Relaxed point defects in Ti9SnO20 (C2/m)

Each is one defect in a periodic cell, named by the atoms that it adds and removes. Nearby atoms may have rearranged, and its site needn't be the most stable one. Unless it was free, the lattice is the bulk crystal's, which may come from another functional.

Au in place of one Ti atom (AuO60Sn3Ti26, charge -3), loosely relaxed in r2SCAN:
90
Lattice="0.5487 -6.5214 -7.1676 -6.2471 3.2607 -7.1813 7.3444 3.2607 -7.1539" pbc="T T T"
O 2.388 -0.097 -19.673
Sn 1.352 -0.015 -17.919
O 2.695 -1.33 -17.159
O 2.698 1.314 -17.185
O 0.754 3.261 -16.769
Ti 4.046 -0.009 -16.472
O 0.372 0.007 -16.131
O 5.034 -1.457 -15.893
O -1.509 -1.974 -15.778
Ti -1.548 -0.006 -15.699
Ti -0.192 3.254 -15.068
O 2.986 -0.002 -14.738
O 1.096 -1.983 -14.359
Ti 7.875 -3.234 -14.299
Ti 1.112 0.017 -14.334
O 1.092 1.978 -14.327
O 1.069 4.51 -14.316
O 5.97 -3.243 -13.915
O -0.839 -0.002 -13.928
Ti 2.389 -3.274 -13.663
Ti 2.385 3.3 -13.646
O -1.177 -3.266 -13.361
O -1.174 3.265 -13.318
O 5.553 0.011 -13.203
Ti -3.071 -3.244 -12.926
O 3.688 -1.984 -12.924
O -3.076 -1.285 -12.887
Ti 3.72 0.002 -12.894
O -3.07 1.299 -12.913
O 3.669 1.978 -12.93
O 1.766 -0.022 -12.528
Ti -1.886 0.013 -12.165
Ti 4.921 -3.248 -12.15
O 1.472 -3.267 -11.93
O 1.428 3.25 -11.869
Ti -0.47 -3.266 -11.491
O 6.262 -1.946 -11.505
O -0.568 -1.313 -11.511
Ti 6.274 0.002 -11.476
O -0.548 1.308 -11.501
Ti -0.501 3.254 -11.475
O -0.561 5.207 -11.522
O -2.416 -3.272 -11.098
O -2.411 3.27 -11.083
O 4.346 0.002 -11.025
Sn 0.804 -0.022 -10.742
O -2.776 0.074 -10.465
O 4.021 3.167 -10.463
O 4.087 -3.24 -10.432
Ti 2.125 -3.268 -10.063
Ti -4.686 -0.011 -10.059
O 2.201 -5.202 -9.967
O 2.185 -1.316 -9.97
O 2.156 1.291 -9.991
O -4.62 1.97 -10.019
Ti 2.122 3.258 -10.05
O 0.279 -3.269 -9.786
O 0.193 3.26 -9.647
Ti 3.467 0.009 -9.266
Ti -3.323 3.226 -9.283
O -0.183 -0.022 -8.956
O -2.321 -1.814 -8.724
O 4.733 -1.281 -8.568
Ti -2.104 -0.005 -8.557
O 4.758 1.251 -8.588
O -2.033 2.007 -8.627
Ti 4.704 3.261 -8.542
O 2.825 -3.26 -8.173
O -4.04 0.085 -8.185
O 2.771 3.17 -8.189
Au -0.753 -3.239 -7.915
Ti -0.745 3.282 -7.884
O 2.505 0.085 -7.559
O -4.279 3.186 -7.583
O 0.526 2.013 -7.181
Ti 0.533 -0.001 -7.147
O 0.785 -4.692 -7.019
O 0.79 -1.813 -7.012
O -1.386 -0.014 -6.758
Ti 1.819 -3.248 -6.465
Ti 3.176 0.008 -5.747
O -3.643 1.253 -5.735
O 3.171 2.008 -5.738
O 1.285 0.113 -5.33
Ti -2.431 -0.03 -5.006
O 0.883 -3.246 -4.68
O -1.082 -1.3 -4.335
O -1.124 1.302 -4.35
Sn 0.271 0.029 -3.573
O -0.718 0.013 -1.792

Au in place of one Ti atom (AuO60Sn3Ti26, charge -2, atomic moments summing to 1 μB), loosely relaxed in r2SCAN:
90
Lattice="0.5487 -6.5214 -7.1676 -6.2471 3.2607 -7.1813 7.3444 3.2607 -7.1539" pbc="T T T"
O 2.374 -0.03 -19.702
Sn 1.357 -0.003 -17.928
O 2.697 -1.329 -17.187
O 2.72 1.311 -17.182
O 0.765 3.265 -16.793
Ti 4.045 -0.034 -16.5
O 0.382 0.01 -16.136
O 4.985 -1.488 -15.918
O -1.497 -1.975 -15.779
Ti -1.536 -0.003 -15.711
Ti -0.19 3.258 -15.053
O 3.002 0.009 -14.746
O 1.104 -1.977 -14.356
Ti 1.111 0.02 -14.34
O 1.103 1.991 -14.338
O 1.095 4.534 -14.342
O 5.979 -3.234 -13.925
O -0.826 0.005 -13.931
Ti 2.407 -3.257 -13.671
Ti 2.386 3.304 -13.636
O -1.173 -3.252 -13.356
O -1.154 3.278 -13.33
O 5.581 0.014 -13.238
Ti -3.064 -3.23 -12.952
O 3.694 -1.974 -12.929
O -3.075 -1.271 -12.898
Ti 3.729 0.018 -12.932
O -3.047 1.309 -12.896
O 3.682 1.99 -12.939
O 1.789 -0.01 -12.538
Ti 4.938 -3.237 -12.166
Ti -1.863 0.013 -12.176
O 1.467 -3.263 -11.903
O 1.435 3.254 -11.879
Ti -0.472 -3.262 -11.5
O 6.26 -1.937 -11.505
O -0.548 -1.311 -11.521
Ti 6.304 0.01 -11.465
O -0.539 1.312 -11.505
Ti -0.504 3.26 -11.481
O -0.553 5.217 -11.53
O -2.406 -3.263 -11.108
O 4.37 0.013 -11.055
O -2.397 3.277 -11.078
Sn 0.818 -0.019 -10.752
O 4.026 3.158 -10.473
O 4.084 -3.238 -10.431
O -2.747 0.034 -10.443
Ti 2.15 -3.264 -10.07
Ti -4.672 -0.014 -10.053
Ti 2.125 3.25 -10.058
O 2.211 -5.199 -9.968
O 2.202 -1.31 -9.974
O 2.171 1.293 -10.007
O -4.604 1.966 -10.017
O 0.267 -3.258 -9.75
O 0.201 3.259 -9.65
Ti 3.491 0.01 -9.298
Ti -3.296 3.234 -9.317
O -0.162 -0.017 -8.959
O -2.187 -1.908 -8.681
O 4.751 -1.275 -8.582
Ti -2.088 -0.016 -8.563
O 4.777 1.255 -8.604
O -2.033 1.997 -8.611
Ti 4.709 3.244 -8.554
O 2.837 -3.254 -8.177
O -3.997 0.039 -8.193
O 2.766 3.156 -8.19
Au -0.739 -3.248 -7.903
Ti -0.734 3.283 -7.894
O 2.533 0.111 -7.565
O -4.296 3.234 -7.59
Ti 0.542 -6.477 -7.161
Ti 0.535 0.031 -7.154
O 0.53 2.026 -7.17
O 0.694 -4.591 -7.099
O 0.856 -1.763 -6.981
O -1.372 -0.014 -6.765
Ti 1.844 -3.211 -6.462
Ti 3.171 0.029 -5.777
O -3.644 1.268 -5.747
O 3.18 2.02 -5.734
O 1.308 0.14 -5.327
Ti -2.423 -0.017 -5.004
O 0.894 -3.252 -4.686
O -1.115 1.308 -4.353
O -1.067 -1.296 -4.348
Sn 0.282 0.03 -3.578
O -0.717 0.03 -1.802

Au in place of one Ti atom (AuO60Sn3Ti26, atomic moments summing to 0.9 μB), loosely relaxed in r2SCAN:
90
Lattice="0.5487 -6.5214 -7.1676 -6.2471 3.2607 -7.1813 7.3444 3.2607 -7.1539" pbc="T T T"
O 2.361 -0.014 -19.717
Sn 1.333 -0.009 -17.934
O 2.695 -1.322 -17.178
O 2.691 1.307 -17.176
O 0.754 3.253 -16.797
Au 4.04 -0.004 -16.465
O 0.374 -0.004 -16.115
O -1.495 -1.994 -15.78
Ti -1.535 -0.015 -15.764
O 5.363 -1.311 -15.714
Ti -0.182 3.259 -15.03
O 2.954 -0.003 -14.621
O 1.086 -1.999 -14.327
Ti 1.051 0 -14.286
O 1.079 1.985 -14.314
O 1.099 4.521 -14.333
O 5.97 -3.275 -13.91
O -0.855 -0.012 -13.915
Ti 2.374 -3.246 -13.61
Ti 2.385 3.25 -13.593
O -1.156 -3.268 -13.366
O 5.612 -0.001 -13.299
O -1.177 3.253 -13.329
Ti -3.06 -3.265 -12.967
O 3.687 -1.995 -12.888
O -3.109 -1.277 -12.921
Ti 3.726 0 -12.873
O -3.112 1.268 -12.9
O 3.683 1.985 -12.874
O 1.785 -0.007 -12.495
Ti 4.943 -3.273 -12.209
Ti -1.847 -0.015 -12.186
O 1.46 -3.262 -11.869
O 1.435 3.256 -11.86
Ti -0.491 -3.267 -11.464
O 6.231 -1.953 -11.504
O -0.551 -1.314 -11.506
Ti 6.325 -0.006 -11.451
O -0.561 1.305 -11.497
Ti -0.495 3.246 -11.453
O -0.566 5.197 -11.514
O -2.363 -3.269 -11.205
O -2.421 3.256 -11.089
O 4.382 -0.008 -11.04
Sn 0.812 -0.006 -10.723
O 4.062 -3.267 -10.412
O -2.742 -0.023 -10.418
O 4.057 3.27 -10.409
O 2.195 -5.214 -10
Ti 2.129 -3.268 -10.046
O 2.192 -1.319 -9.976
Ti -4.662 0.03 -10.041
O 2.193 1.306 -9.975
O -4.603 1.941 -10.009
Ti 2.135 3.217 -10.018
O 0.215 -3.266 -9.647
O 0.209 3.253 -9.643
Ti 3.502 -0.038 -9.286
Ti -3.296 3.28 -9.322
O -0.171 0.001 -8.951
O -1.988 -1.959 -8.553
O 4.751 -1.285 -8.576
Ti -2.102 0.018 -8.563
O 4.747 1.263 -8.579
O -2.053 1.985 -8.609
Ti 4.707 3.22 -8.56
O 2.814 -3.27 -8.169
O -3.986 -0.028 -8.184
O 2.822 3.276 -8.175
Ti -0.724 -3.272 -7.852
Ti -0.736 3.242 -7.866
O 2.47 -0.011 -7.568
O -4.338 3.259 -7.622
O 0.551 -4.538 -7.155
O 0.555 -1.993 -7.159
Ti 0.546 -0.009 -7.159
O 0.559 1.984 -7.173
Ti -6.237 3.257 -7.186
O -1.373 0 -6.75
Ti 1.869 -3.259 -6.465
Ti 3.182 0.004 -5.762
O -3.654 1.263 -5.768
O 3.137 1.981 -5.742
O 1.258 -0.006 -5.366
Ti -2.393 0.002 -5.027
O 0.884 -3.271 -4.689
O -1.104 -1.314 -4.339
O -1.092 1.305 -4.348
Sn 0.274 -0.004 -3.581
O -0.714 -0.008 -1.799

Pd in place of one Ti atom (O60PdSn3Ti26, charge -2, atomic moments summing to 1.9 μB), loosely relaxed in r2SCAN:
90
Lattice="0.5487 -6.5214 -7.1676 -6.2471 3.2607 -7.1813 7.3444 3.2607 -7.1539" pbc="T T T"
O 2.382 -0.054 -19.69
Sn 1.372 -0.008 -17.918
O 2.724 -1.322 -17.16
O 2.727 1.314 -17.17
O 0.762 3.262 -16.778
Ti 4.068 -0.005 -16.465
O 0.382 0.004 -16.131
O -1.497 -1.979 -15.776
O 5.155 -1.379 -15.828
Ti -1.534 -0.006 -15.718
Ti -0.182 3.261 -15.068
O 3.003 0.001 -14.736
O 1.101 -1.985 -14.349
Ti 1.101 0.007 -14.327
O 1.096 1.98 -14.328
O 1.089 4.516 -14.327
O 5.976 -3.257 -13.915
O -0.832 -0.001 -13.931
Ti 2.385 -3.266 -13.636
Ti 2.385 3.276 -13.627
O -1.169 -3.264 -13.351
O -1.17 3.266 -13.324
O 5.574 0.003 -13.23
Ti -3.059 -3.248 -12.939
O 3.693 -1.987 -12.914
O -3.086 -1.282 -12.9
Ti 3.726 0 -12.924
O -3.084 1.289 -12.914
O 3.68 1.982 -12.913
O 1.787 -0.014 -12.53
Ti 4.936 -3.258 -12.156
Ti -1.885 0.011 -12.175
O 1.462 -3.263 -11.905
O 1.435 3.255 -11.87
Ti -0.475 -3.257 -11.474
O 6.262 -1.949 -11.497
O -0.557 -1.31 -11.517
Ti 6.291 0 -11.492
O -0.546 1.31 -11.509
Ti -0.495 3.254 -11.473
O -0.548 5.209 -11.516
O -2.407 -3.27 -11.098
O -2.407 3.265 -11.084
O 4.366 0 -11.046
Sn 0.812 -0.01 -10.747
O 4.079 -3.25 -10.428
O -2.753 0.042 -10.445
O 4.042 3.214 -10.439
O 2.207 -5.207 -9.983
Ti 2.129 -3.262 -10.042
O 2.196 -1.311 -9.984
Ti -4.684 -0.006 -10.049
O 2.178 1.3 -9.993
O -4.606 1.959 -10.009
Ti 2.131 3.262 -10.039
O 0.262 -3.263 -9.739
O 0.203 3.259 -9.644
Ti 3.492 0.006 -9.297
Ti -3.298 3.246 -9.313
O -0.17 -0.007 -8.96
O -2.19 -1.888 -8.677
O 4.746 -1.279 -8.579
Ti -2.096 -0.018 -8.564
O 4.761 1.261 -8.587
O -2.034 2 -8.614
Ti 4.711 3.268 -8.538
O 2.826 -3.261 -8.18
O -4.004 0.04 -8.183
O 2.798 3.214 -8.185
Pd -0.743 -3.263 -7.896
Ti -0.738 3.258 -7.882
O 2.497 0.044 -7.566
O -4.295 3.219 -7.588
Ti 0.553 -6.502 -7.161
Ti 0.538 -0.019 -7.159
O 0.543 2.005 -7.175
O 0.695 -4.63 -7.083
O 0.69 -1.889 -7.086
O -1.376 -0.007 -6.759
Ti 1.808 -3.258 -6.475
Ti 3.184 0.002 -5.772
O -3.647 1.26 -5.742
O 3.161 2 -5.737
O 1.279 0.056 -5.352
Ti -2.415 -0.01 -5.007
O 0.886 -3.251 -4.685
O -1.106 1.304 -4.354
O -1.086 -1.302 -4.337
Sn 0.28 0.016 -3.579
O -0.71 0.008 -1.794

Pd in place of one Ti atom (O60PdSn3Ti26, charge -4), loosely relaxed in r2SCAN:
90
Lattice="0.5487 -6.5214 -7.1676 -6.2471 3.2607 -7.1813 7.3444 3.2607 -7.1539" pbc="T T T"
O 2.398 -0.083 -19.672
Sn 1.379 -0.017 -17.909
O 2.725 -1.335 -17.153
O 2.729 1.309 -17.174
O 0.772 3.254 -16.764
Ti 4.092 -0.017 -16.43
O 0.39 -0.002 -16.13
O 5.107 -1.444 -15.853
O -1.494 -1.979 -15.776
Ti -1.543 -0.018 -15.717
Ti -0.177 3.257 -15.068
O 3.004 -0.003 -14.747
O 1.11 -1.988 -14.354
Ti 7.885 -3.234 -14.295
Ti 1.119 0.008 -14.324
O 1.104 1.969 -14.324
O 1.086 4.501 -14.313
O 5.983 -3.266 -13.908
O -0.824 -0.006 -13.93
Ti 2.396 -3.275 -13.657
Ti 2.395 3.284 -13.641
O -1.163 -3.271 -13.357
O 5.59 -0.004 -13.252
O -1.161 3.262 -13.316
Ti -3.043 -3.234 -12.904
O 3.708 -1.99 -12.921
O -3.074 -1.29 -12.898
Ti 3.757 -0.002 -12.896
O -3.069 1.296 -12.921
O 3.691 1.975 -12.925
O 1.781 -0.027 -12.528
Ti -1.888 0.015 -12.172
Ti 4.933 -3.256 -12.149
O 1.481 -3.266 -11.921
O 1.444 3.243 -11.868
Ti -0.448 -3.261 -11.452
O 6.283 -1.954 -11.502
O -0.555 -1.314 -11.507
Ti 6.281 -0.003 -11.517
O -0.537 1.305 -11.509
Ti -0.499 3.254 -11.465
O -0.537 5.203 -11.514
O -2.413 -3.277 -11.083
O -2.398 3.264 -11.08
O 4.361 -0.004 -11.03
Sn 0.817 -0.018 -10.745
O -2.754 0.059 -10.466
O 4.043 3.179 -10.457
O 4.104 -3.247 -10.428
Ti 2.108 -3.274 -10.05
Ti -4.698 -0.028 -10.06
O 2.209 -5.212 -9.97
O 2.194 -1.318 -9.971
O 2.179 1.289 -9.993
O -4.603 1.957 -10.015
Ti 2.133 3.259 -10.048
O 0.265 -3.27 -9.726
O 0.21 3.255 -9.644
Ti 3.487 -0.005 -9.273
Ti -3.317 3.222 -9.266
O -0.162 -0.005 -8.962
O -2.232 -1.843 -8.696
O 4.75 -1.291 -8.57
Ti -2.097 -0.025 -8.573
O 4.77 1.24 -8.586
O -2.017 2.007 -8.625
Ti 4.714 3.26 -8.547
O 2.834 -3.267 -8.165
O -4.02 0.061 -8.184
O 2.788 3.175 -8.184
Pd -0.748 -3.263 -7.908
Ti -0.741 3.26 -7.867
O 2.517 0.068 -7.56
O -4.269 3.193 -7.578
Ti 0.535 -0.021 -7.155
O 0.545 2.011 -7.175
O 0.741 -4.674 -7.063
O 0.744 -1.843 -7.058
O -1.375 -0.001 -6.757
Ti 1.793 -3.257 -6.488
Ti 3.186 -0.002 -5.756
O -3.636 1.251 -5.733
O 3.178 1.999 -5.729
O 1.293 0.083 -5.333
Ti -2.412 -0.015 -5.014
O 0.909 -3.252 -4.694
O -1.068 -1.307 -4.345
O -1.105 1.298 -4.339
Sn 0.283 0.014 -3.573
O -0.701 -0.015 -1.792

Pd in place of one Ti atom (O60PdSn3Ti26, charge -3, atomic moments summing to 1 μB), loosely relaxed in r2SCAN:
90
Lattice="0.5487 -6.5214 -7.1676 -6.2471 3.2607 -7.1813 7.3444 3.2607 -7.1539" pbc="T T T"
O 2.385 -0.056 -19.685
Sn 1.373 -0.009 -17.914
O 2.722 -1.325 -17.16
O 2.725 1.315 -17.171
O 0.766 3.261 -16.762
Ti 4.071 -0.007 -16.456
O 0.383 0.006 -16.131
O -1.498 -1.979 -15.781
O 5.154 -1.387 -15.827
Ti -1.544 -0.007 -15.721
Ti -0.178 3.263 -15.07
O 2.999 0.002 -14.741
O 1.102 -1.987 -14.36
Ti 1.112 0.006 -14.327
O 1.096 1.98 -14.324
O 1.088 4.516 -14.319
O 5.981 -3.255 -13.914
O -0.832 -0.002 -13.932
Ti 2.385 -3.266 -13.641
Ti 2.386 3.278 -13.631
O -1.171 -3.266 -13.367
O -1.169 3.265 -13.319
O 5.565 0.005 -13.218
Ti -3.046 -3.246 -12.925
O 3.699 -1.989 -12.918
O -3.084 -1.283 -12.9
Ti 3.738 -0.001 -12.901
O -3.08 1.294 -12.916
O 3.681 1.983 -12.912
O 1.771 -0.019 -12.53
Ti 4.932 -3.256 -12.152
Ti -1.885 0.009 -12.181
O 1.478 -3.261 -11.934
O 1.437 3.251 -11.871
Ti -0.459 -3.257 -11.467
O 6.268 -1.951 -11.499
O -0.559 -1.308 -11.515
Ti 6.277 0.001 -11.5
O -0.548 1.311 -11.506
Ti -0.494 3.255 -11.473
O -0.542 5.207 -11.52
O -2.417 -3.272 -11.094
O -2.407 3.268 -11.083
O 4.35 0.001 -11.02
Sn 0.812 -0.009 -10.746
O -2.755 0.045 -10.453
O 4.098 -3.246 -10.431
O 4.044 3.212 -10.444
Ti 2.113 -3.263 -10.052
Ti -4.695 -0.008 -10.06
O 2.208 -5.209 -9.985
O 2.19 -1.31 -9.979
O 2.172 1.301 -9.986
O -4.607 1.96 -10.01
Ti 2.131 3.261 -10.039
O 0.274 -3.267 -9.761
O 0.204 3.261 -9.646
Ti 3.49 0.002 -9.29
Ti -3.302 3.245 -9.305
O -0.172 -0.007 -8.962
O -2.199 -1.877 -8.68
O 4.745 -1.279 -8.57
Ti -2.103 -0.021 -8.571
O 4.759 1.26 -8.579
O -2.032 2.001 -8.624
Ti 4.712 3.271 -8.537
O 2.829 -3.26 -8.172
O -4.01 0.045 -8.184
O 2.8 3.211 -8.191
Pd -0.746 -3.262 -7.899
Ti -0.74 3.256 -7.879
O 2.494 0.045 -7.562
O -4.29 3.216 -7.585
Ti 0.555 -6.494 -7.153
Ti 0.532 -0.023 -7.158
O 0.544 2.003 -7.184
O 0.701 -4.634 -7.083
O 0.689 -1.884 -7.09
O -1.38 -0.004 -6.762
Ti 1.804 -3.256 -6.477
Ti 3.184 0.003 -5.77
O -3.647 1.26 -5.741
O 3.169 1.998 -5.742
O 1.277 0.06 -5.348
Ti -2.416 -0.01 -5.009
O 0.896 -3.247 -4.689
O -1.104 1.302 -4.355
O -1.085 -1.298 -4.337
Sn 0.279 0.016 -3.576
O -0.707 0.004 -1.793

Pd in place of one Ti atom (O60PdSn3Ti26, charge -1, atomic moments summing to 1 μB), loosely relaxed in r2SCAN:
90
Lattice="0.5487 -6.5214 -7.1676 -6.2471 3.2607 -7.1813 7.3444 3.2607 -7.1539" pbc="T T T"
O 2.362 -0.012 -19.704
Sn 1.367 -0.004 -17.92
O 2.735 -1.313 -17.159
O 2.736 1.31 -17.16
O 0.763 3.258 -16.772
Ti 4.054 -0.006 -16.475
O 0.381 0.003 -16.13
O -1.5 -1.985 -15.777
O 5.245 -1.309 -15.783
Ti -1.532 -0.004 -15.715
Ti -0.188 3.258 -15.062
O 3.004 0.002 -14.734
O 1.097 -1.989 -14.348
Ti 1.105 0.007 -14.328
O 1.094 1.986 -14.324
O 1.092 4.526 -14.329
O 5.972 -3.255 -13.916
O -0.837 -0.002 -13.93
Ti 2.381 -3.255 -13.618
Ti 2.38 3.266 -13.606
O -1.178 -3.258 -13.352
O -1.177 3.26 -13.324
O 5.563 0.004 -13.215
Ti -3.062 -3.245 -12.94
O 3.687 -1.99 -12.904
O -3.105 -1.276 -12.906
Ti 3.717 0.004 -12.916
O -3.102 1.279 -12.912
O 3.676 1.988 -12.894
O 1.779 -0.009 -12.529
Ti -1.876 0.004 -12.18
Ti 4.932 -3.262 -12.15
O 1.456 -3.26 -11.906
O 1.435 3.257 -11.864
Ti -0.475 -3.256 -11.48
O 6.249 -1.951 -11.49
O -0.558 -1.309 -11.523
Ti 6.284 -0.001 -11.476
O -0.555 1.31 -11.506
Ti -0.506 3.255 -11.475
O -0.549 5.207 -11.518
O -2.414 -3.266 -11.1
O -2.414 3.261 -11.086
O 4.359 0.001 -11.039
Sn 0.811 -0.007 -10.744
O 4.074 -3.256 -10.425
O -2.742 0.01 -10.428
O 4.051 3.253 -10.421
O 2.204 -5.21 -10
Ti 2.132 -3.264 -10.033
O 2.195 -1.309 -9.989
Ti -4.69 -0.004 -10.045
O 2.179 1.31 -9.982
O -4.606 1.95 -10.002
Ti 2.128 3.259 -10.03
O 0.258 -3.262 -9.739
O 0.204 3.263 -9.641
Ti 3.484 -0.005 -9.3
Ti -3.3 3.253 -9.33
O -0.172 -0.009 -8.962
O -2.104 -1.954 -8.631
O 4.746 -1.275 -8.576
Ti -2.106 -0.003 -8.568
O 4.754 1.27 -8.579
O -2.044 1.993 -8.607
Ti 4.712 3.251 -8.522
O 2.82 -3.262 -8.178
O -3.986 0.006 -8.179
O 2.817 3.252 -8.181
Pd -0.75 -3.258 -7.88
Ti -0.741 3.265 -7.885
O 2.473 0.01 -7.569
O -4.321 3.253 -7.594
Ti 0.509 0.011 -7.164
O 0.542 1.994 -7.176
Ti -6.238 3.256 -7.188
O 0.604 -4.566 -7.134
O 0.6 -1.953 -7.135
O -1.38 -0.008 -6.76
Ti 1.808 -3.253 -6.465
Ti 3.171 0.001 -5.787
O -3.656 1.27 -5.746
O 3.15 1.989 -5.741
O 1.259 0.009 -5.367
Ti -2.421 0.003 -4.991
O 0.882 -3.255 -4.68
O -1.1 1.308 -4.363
O -1.102 -1.304 -4.327
Sn 0.275 0.009 -3.581
O -0.712 0.014 -1.797

Pd in place of one Ti atom (O60PdSn3Ti26), loosely relaxed in r2SCAN:
90
Lattice="0.5487 -6.5214 -7.1676 -6.2471 3.2607 -7.1813 7.3444 3.2607 -7.1539" pbc="T T T"
O 2.35 -0.004 -19.711
Sn 1.348 -0.003 -17.92
O 2.713 -1.318 -17.174
O 2.711 1.311 -17.169
O 0.759 3.257 -16.807
Pd 4.012 -0.003 -16.463
O 0.371 -0.002 -16.129
O -1.5 -1.991 -15.76
Ti -1.564 -0.016 -15.784
O 5.345 -1.303 -15.733
Ti -0.211 3.25 -15.01
O 3.032 -0.007 -14.735
O 1.085 -1.997 -14.328
Ti 1.043 0.001 -14.332
O 1.093 1.99 -14.33
O 1.102 4.53 -14.337
O 5.978 -3.268 -13.912
O -0.819 0.001 -13.918
Ti 2.38 -3.247 -13.626
Ti 2.37 3.257 -13.579
O -1.19 -3.268 -13.317
O 5.628 -0.002 -13.313
O -1.174 3.262 -13.329
Ti -3.085 -3.244 -12.913
O 3.688 -1.993 -12.897
O -3.104 -1.273 -12.919
Ti 3.749 0.019 -12.942
O -3.104 1.273 -12.914
O 3.693 1.993 -12.897
O 1.82 -0.002 -12.559
Ti 4.985 -3.243 -12.27
Ti -1.853 0.019 -12.209
O 1.441 -3.266 -11.865
O 1.433 3.263 -11.862
O 6.235 -1.95 -11.498
O -0.546 -1.314 -11.517
Ti 6.325 0.011 -11.456
O -0.55 1.31 -11.51
O -0.561 5.203 -11.508
Ti -0.482 -3.25 -11.445
Ti -0.521 3.267 -11.42
O -2.414 -3.262 -11.088
O 4.383 0 -11.076
O -2.421 3.258 -11.09
Sn 0.83 -0.004 -10.769
O 4.059 -3.266 -10.404
O -2.736 -0.011 -10.433
O 4.051 3.268 -10.414
Ti 2.153 -3.262 -10.055
O 2.196 -5.215 -9.993
O 2.199 -1.313 -10
Ti -4.68 0.012 -10.006
O 2.197 1.307 -10
O -4.6 1.948 -10.004
Ti 2.129 3.244 -10.03
O 0.211 -3.261 -9.641
O 0.203 3.259 -9.632
Ti 3.52 -0.01 -9.338
Ti -3.324 3.265 -9.268
O -0.154 0.003 -8.974
O -2.003 -1.969 -8.576
O 4.754 -1.274 -8.587
Ti -2.093 -0.017 -8.621
O 4.755 1.266 -8.593
O -2.046 1.987 -8.601
Ti 4.691 3.246 -8.65
O 2.815 -3.261 -8.172
O -3.97 -0.01 -8.191
O 2.82 3.262 -8.177
Ti -0.744 -3.283 -7.893
Ti -0.754 3.232 -7.846
O 2.475 0 -7.583
O -4.325 3.259 -7.589
O 0.554 -4.537 -7.165
O 0.554 -1.988 -7.169
Ti 0.6 -0.023 -7.207
O 0.55 1.989 -7.168
Ti 7.335 3.245 -7.165
O -1.371 0.005 -6.769
Ti 1.825 -3.261 -6.449
O -3.659 1.271 -5.756
Ti 3.18 0.024 -5.743
O 3.139 1.988 -5.738
O 1.264 -0.002 -5.379
Ti -2.341 0.023 -5.13
O 0.889 -3.265 -4.697
O -1.099 -1.311 -4.347
O -1.099 1.311 -4.343
Sn 0.276 -0.001 -3.593
O -0.71 -0.003 -1.803

Ru in place of one Ti atom (O60RuSn3Ti26, charge -2), loosely relaxed in r2SCAN:
90
Lattice="0.5487 -6.5214 -7.1676 -6.2471 3.2607 -7.1813 7.3444 3.2607 -7.1539" pbc="T T T"
O 2.373 -0.032 -19.693
Sn 1.397 -0.009 -17.897
O 2.757 1.311 -17.155
O 2.76 -1.319 -17.149
O 0.765 3.253 -16.794
Ti 4.154 -0.006 -16.428
O 0.382 0.001 -16.128
O -1.504 -1.973 -15.771
O 5.268 -1.377 -15.771
Ti -1.542 -0.005 -15.721
Ti -0.187 3.253 -15.054
O 3.036 -0.002 -14.74
Ti 7.884 -3.259 -14.319
O 1.107 -1.979 -14.341
Ti 1.095 0.003 -14.322
O 1.104 1.975 -14.332
O 1.092 4.503 -14.33
O 5.977 -3.294 -13.907
O -0.827 0.001 -13.93
Ti 2.4 -3.265 -13.63
Ti 2.392 3.269 -13.623
O -1.173 -3.256 -13.338
O 5.602 -0.016 -13.266
O -1.17 3.264 -13.331
Ti -3.075 -3.23 -12.948
O 3.7 -1.996 -12.903
O -3.115 -1.278 -12.917
Ti 3.74 0.001 -12.947
O -3.111 1.286 -12.932
O 3.693 1.984 -12.912
O 1.795 -0.009 -12.538
Ti 4.947 -3.266 -12.152
Ti -1.916 0.009 -12.193
O 1.447 -3.257 -11.875
O 1.437 3.255 -11.866
Ti -0.478 -3.245 -11.466
O 6.267 -1.964 -11.49
O -0.56 -1.297 -11.523
Ti 6.296 -0.007 -11.474
O -0.557 1.317 -11.521
Ti -0.493 3.255 -11.464
O -0.537 5.208 -11.499
O -2.393 -3.263 -11.079
O 4.381 -0.005 -11.065
O -2.411 3.265 -11.086
Sn 0.81 0.005 -10.758
O 4.065 -3.255 -10.419
O -2.75 0.031 -10.446
O 4.053 3.23 -10.424
O 2.196 -5.211 -9.985
Ti 2.12 -3.262 -10.04
O 2.189 -1.302 -9.993
Ti -4.674 -0.03 -10.048
O 2.192 1.306 -10
O -4.598 1.953 -10.01
Ti 2.135 3.284 -10.039
O 0.223 -3.25 -9.673
O 0.208 3.263 -9.639
Ti 3.487 0.001 -9.318
Ti -3.301 3.25 -9.331
O -0.168 0.038 -8.969
O -2.082 -1.887 -8.624
O 4.741 -1.284 -8.584
Ti -2.086 0.004 -8.559
O 4.761 1.249 -8.592
O -2.035 2.015 -8.608
Ti 4.713 3.242 -8.541
O 2.805 -3.257 -8.18
O -3.997 0.03 -8.191
O 2.804 3.229 -8.175
Ru -0.764 -3.261 -7.883
Ti -0.742 3.268 -7.867
O 2.484 0.03 -7.573
O -4.303 3.232 -7.578
O 0.589 -4.618 -7.151
O 0.579 -1.902 -7.155
Ti 0.536 0.003 -7.173
O 0.541 2.016 -7.162
O -1.38 0.03 -6.761
Ti 1.727 -3.257 -6.514
Ti 3.177 -0.016 -5.785
O -3.656 1.267 -5.738
O 3.149 1.992 -5.728
O 1.272 0.027 -5.366
Ti -2.409 0.01 -5.009
O 0.879 -3.256 -4.709
O -1.093 -1.306 -4.35
O -1.098 1.303 -4.345
Sn 0.28 0.001 -3.582
O -0.708 -0.033 -1.796
